Relaxed point defects in Zr5Sb3Ni (P63/mcm)

Each is one defect in a periodic cell, named by the atoms that it adds and removes. Nearby atoms may have rearranged, and its site needn't be the most stable one. Unless it was free, the lattice is the bulk crystal's, which may come from another functional.

One Zr vacancy (Ni6Sb18Zr29), relaxed in r2SCAN:
53
Lattice="8.6132 0 -5.7845 -4.3066 7.4592 -5.7845 4.3066 7.4592 5.7845" pbc="T T T"
Ni 4.306 7.459 -8.677
Zr 5.382 5.578 -7.252
Sb 6.947 2.93 -7.216
Sb -0.954 7.455 -7.223
Zr 2.107 7.453 -7.236
Zr 5.43 9.347 -7.241
Sb 6.933 12.032 -7.239
Zr 4.32 2.494 -5.785
Ni 4.296 7.465 -5.785
Zr 0 4.973 -5.746
Sb 6.011 4.551 -4.353
Sb 9.549 7.437 -4.353
Zr 7.522 1.872 -4.317
Sb 1.66 2.898 -4.33
Zr 3.234 5.543 -4.328
Sb 0.967 7.448 -4.33
Zr -2.11 7.488 -4.328
Zr 6.473 7.468 -4.317
Zr 3.212 9.367 -4.333
Sb 5.98 10.365 -4.346
Sb 1.68 12.017 -4.346
Zr 7.509 13.017 -4.333
Zr 8.613 4.973 -2.998
Zr 4.307 2.494 -2.892
Ni 4.307 7.46 -2.892
Zr -0.007 9.942 -2.892
Zr 8.62 9.942 -2.892
Zr 4.307 12.432 -2.892
Zr 0 4.973 -2.786
Zr 1.091 1.872 -1.467
Sb 6.953 2.898 -1.455
Zr 5.379 5.543 -1.457
Sb 7.647 7.448 -1.455
Zr 2.14 7.468 -1.467
Zr 10.724 7.488 -1.457
Zr 5.401 9.367 -1.452
Zr 1.105 13.017 -1.452
Sb 2.602 4.551 -1.431
Sb -0.936 7.437 -1.431
Sb 2.634 10.365 -1.439
Sb 6.933 12.017 -1.439
Zr 4.293 2.494 0
Zr 8.613 4.973 -0.038
Ni 4.317 7.465 0
Zr 0 9.93 0
Ni 0 14.906 0
Sb 1.666 2.93 1.431
Sb 9.567 7.455 1.439
Zr 3.231 5.578 1.467
Zr 6.506 7.453 1.452
Zr 3.183 9.347 1.457
Sb 1.68 12.032 1.455
Ni 4.308 7.459 2.892

One Ni vacancy (Ni5Sb18Zr30), relaxed in r2SCAN:
53
Lattice="8.6132 0 -5.7845 -4.3066 7.4592 -5.7845 4.3066 7.4592 5.7845" pbc="T T T"
Ni 4.307 7.459 -8.488
Sb 6.951 2.88 -7.231
Zr 5.415 5.539 -7.194
Sb -0.981 7.459 -7.231
Zr 2.09 7.459 -7.194
Zr 5.415 9.379 -7.194
Sb 6.951 12.039 -7.231
Zr 4.308 2.486 -5.785
Zr -0.001 4.974 -5.785
Ni 4.307 7.459 -5.697
Zr 7.553 1.836 -4.303
Sb 1.671 2.894 -4.342
Sb 5.994 4.536 -4.328
Zr 3.204 5.55 -4.332
Zr -2.187 7.459 -4.303
Sb 0.931 7.459 -4.328
Zr 6.512 7.459 -4.332
Sb 9.578 7.459 -4.342
Zr 3.204 9.369 -4.332
Sb 5.994 10.382 -4.328
Sb 1.671 12.024 -4.342
Zr 7.553 13.083 -4.303
Zr 4.307 2.476 -2.892
Zr -0.009 4.968 -2.892
Zr 8.622 4.968 -2.892
Ni 4.307 7.459 -2.892
Zr -0.009 9.951 -2.892
Zr 8.622 9.951 -2.892
Zr 4.307 12.442 -2.892
Zr 1.06 1.836 -1.481
Sb 2.619 4.536 -1.457
Zr 5.409 5.55 -1.453
Zr 2.102 7.459 -1.453
Sb 7.682 7.459 -1.457
Zr 10.8 7.459 -1.481
Zr 5.409 9.369 -1.453
Sb 2.619 10.382 -1.457
Zr 1.06 13.083 -1.481
Sb 6.942 2.894 -1.442
Sb -0.965 7.459 -1.442
Sb 6.942 12.024 -1.442
Ni 4.307 7.459 -0.087
Zr 4.305 2.486 0
Zr 0 4.971 0
Zr 8.614 4.974 0
Zr 0 9.947 0
Sb 1.663 2.88 1.447
Zr 3.198 5.539 1.41
Zr 6.524 7.459 1.41
Sb 9.594 7.459 1.447
Zr 3.198 9.379 1.41
Sb 1.663 12.039 1.447
Ni 4.307 7.459 2.703

One Sb vacancy (Ni6Sb17Zr30), relaxed in r2SCAN:
53
Lattice="8.6132 0 -5.7845 -4.3066 7.4592 -5.7845 4.3066 7.4592 5.7845" pbc="T T T"
Ni 4.322 7.459 -8.683
Zr 2.132 7.459 -7.298
Sb 6.932 2.91 -7.237
Zr 5.404 5.577 -7.218
Zr 5.404 9.342 -7.218
Sb 6.932 12.008 -7.237
Sb -0.917 7.459 -7.135
Zr 4.297 2.495 -5.787
Zr 0.013 4.983 -5.776
Zr 8.603 4.969 -5.789
Ni 4.219 7.459 -5.757
Zr 0.013 9.935 -5.776
Zr 8.603 9.949 -5.789
Zr 6.487 7.459 -4.364
Zr 7.513 1.9 -4.349
Sb 1.668 2.904 -4.343
Sb 5.957 4.565 -4.337
Zr 3.174 5.588 -4.336
Zr -2.102 7.459 -4.337
Sb 9.552 7.459 -4.333
Zr 3.174 9.33 -4.336
Sb 5.957 10.354 -4.337
Sb 1.668 12.014 -4.343
Zr 7.513 13.018 -4.349
Zr 4.293 2.492 -2.884
Zr 0.011 4.973 -2.899
Zr 8.607 4.964 -2.898
Ni 4.226 7.459 -2.921
Zr 0.011 9.946 -2.899
Zr 8.607 9.954 -2.898
Zr 4.293 12.427 -2.884
Zr 1.091 1.906 -1.458
Sb 6.936 2.891 -1.461
Sb -0.907 7.459 -1.549
Sb 6.936 12.028 -1.461
Zr 1.091 13.012 -1.458
Sb 2.636 4.561 -1.424
Zr 5.407 5.563 -1.446
Zr 2.14 7.459 -1.375
Sb 7.652 7.459 -1.442
Zr 10.725 7.459 -1.45
Zr 5.407 9.356 -1.446
Sb 2.636 10.357 -1.424
Zr 8.603 4.964 -0.003
Ni 4.316 7.459 0.023
Sb 1.677 2.891 1.443
Sb 9.563 7.459 1.436
Sb 1.677 12.027 1.443
Zr 3.196 5.559 1.453
Zr 6.506 7.459 1.466
Zr 3.196 9.359 1.453
Ni 4.312 7.459 2.9
Ni 4.328 7.459 5.764
